Relaxed structures: P-6m2 WN(10-10) on P63/mmc AuSn(10-10)

6 cells of WN(10-10) on 2 of AuSn(10-10), with [1-210] along [0001]; the film is strained by +0.1% and −1.8% in the plane and +0.8% along its normal. The learned potential PET-MAD placed the film on the substrate, for up to three pairs of terminations. DFT then relaxed up to 6 Å on each side of the interface, with the rest of the substrate held and the rest of the film rigid, and the same atoms of each slab alone.

The interface (16 Au, 30 N, 16 Sn and 30 W atoms), relaxed in r2SCAN+rVV10:
92
Lattice="0 5.5855 0 -8.6686 0 0 0 0 40.32" pbc="T T F"
Sn -8.649 1.395 7.128
Sn -4.315 1.395 7.128
Au -6.482 2.8 8.27
Au -2.148 2.8 8.27
Au -6.484 5.575 8.278
Au -2.15 5.575 8.278
Sn -8.65 4.188 9.384
Sn -4.316 4.188 9.384
Sn -6.501 1.397 10.766
Sn -2.167 1.397 10.766
Au -4.334 0 11.925
Au 0 0 11.925
Au -4.334 2.793 11.925
Au 0 2.793 11.925
Sn -6.501 4.189 13.176
Sn -2.167 4.189 13.176
Sn -4.334 1.396 14.427
Sn 0 1.396 14.427
Au -6.502 0.002 15.684
Au -6.501 2.769 15.653
Au -2.167 2.764 15.654
Au -2.166 5.576 15.672
Sn -8.666 4.162 16.839
Sn -4.336 4.165 16.839
Sn -2.156 1.316 18.199
Sn -6.492 1.368 18.214
Au -4.291 2.731 19.318
Au -0.022 2.73 19.326
Au -8.623 5.548 19.358
Au -4.359 5.55 19.36
Sn -2.156 4.185 20.421
Sn -6.492 4.042 20.485
N -2.123 4.657 22.614
N -7.915 1.867 22.678
N -4.998 1.866 22.679
N -2.122 1.873 22.665
N -7.907 4.681 22.669
N -5.005 4.681 22.672
W -6.456 0.49 23.417
W -3.572 0.496 23.399
W -0.672 0.497 23.398
W -6.455 3.262 23.367
W -3.585 3.255 23.404
W -0.661 3.255 23.404
N -7.9 0.472 25.072
N -5.013 0.472 25.073
N -2.121 0.467 25.051
N -7.883 3.271 25.071
N -5.028 3.27 25.073
N -2.124 3.276 25.066
W -3.567 1.87 25.844
W -0.678 1.871 25.843
W -6.457 1.862 25.862
W -6.458 4.673 25.865
W -3.571 4.665 25.854
W -0.676 4.663 25.853
N -7.902 1.871 27.503
N -5.012 1.871 27.503
N -2.123 1.871 27.503
N -7.902 4.664 27.503
N -5.012 4.664 27.503
N -2.123 4.664 27.503
W -6.454 0.476 28.34
W -3.564 0.476 28.34
W -0.675 0.476 28.34
W -6.454 3.269 28.34
W -3.564 3.269 28.34
W -0.675 3.269 28.34
N -7.896 0.476 29.976
N -5.007 0.476 29.976
N -2.117 0.476 29.976
N -7.896 3.268 29.976
N -5.007 3.268 29.976
N -2.117 3.268 29.976
W -6.445 1.872 30.828
W -3.555 1.872 30.828
W -0.666 1.872 30.828
W -6.445 4.665 30.828
W -3.555 4.665 30.828
W -0.666 4.665 30.828
N -7.896 1.871 32.488
N -5.006 1.871 32.488
N -2.117 1.871 32.488
N -7.896 4.664 32.488
N -5.006 4.664 32.488
N -2.117 4.664 32.488
W -6.454 0.474 33.218
W -3.565 0.474 33.218
W -0.675 0.474 33.218
W -6.454 3.267 33.218
W -3.565 3.267 33.218
W -0.675 3.267 33.218

The strained slab of P-6m2 WN(10-10) alone (30 N and 30 W atoms), relaxed in r2SCAN+rVV10:
60
Lattice="0 5.5855 0 -8.6686 0 0 0 0 24" pbc="T T F"
N -7.907 1.849 6.715
N -5.017 1.849 6.714
N -2.127 1.849 6.714
N -7.907 4.642 6.715
N -5.017 4.642 6.714
N -2.127 4.642 6.714
W -6.462 0.453 7.437
W -3.572 0.453 7.437
W -0.682 0.453 7.437
W -6.461 3.246 7.437
W -3.572 3.246 7.437
W -0.683 3.246 7.437
N -7.907 0.453 9.107
N -5.018 0.453 9.107
N -2.126 0.453 9.107
N -7.906 3.245 9.107
N -5.016 3.245 9.107
N -2.129 3.245 9.107
W -6.463 1.849 9.89
W -3.573 1.848 9.89
W -0.684 1.85 9.89
W -6.463 4.641 9.89
W -3.574 4.643 9.89
W -0.684 4.641 9.89
N -7.907 1.848 11.545
N -5.018 1.848 11.545
N -2.128 1.848 11.545
N -7.907 4.641 11.545
N -5.018 4.641 11.545
N -2.128 4.641 11.545
W -6.46 0.453 12.382
W -3.57 0.453 12.382
W -0.681 0.453 12.382
W -6.46 3.246 12.382
W -3.57 3.246 12.382
W -0.681 3.246 12.382
N -7.902 0.453 14.017
N -5.012 0.453 14.017
N -2.123 0.453 14.017
N -7.902 3.246 14.017
N -5.012 3.246 14.017
N -2.123 3.246 14.017
W -6.451 1.849 14.87
W -3.561 1.849 14.87
W -0.672 1.849 14.87
W -6.451 4.642 14.87
W -3.561 4.642 14.87
W -0.672 4.642 14.87
N -7.902 1.849 16.529
N -5.012 1.849 16.529
N -2.123 1.849 16.529
N -7.902 4.641 16.529
N -5.012 4.641 16.529
N -2.123 4.641 16.529
W -6.46 0.451 17.26
W -3.571 0.451 17.26
W -0.681 0.451 17.26
W -6.46 3.244 17.26
W -3.571 3.244 17.26
W -0.681 3.244 17.26
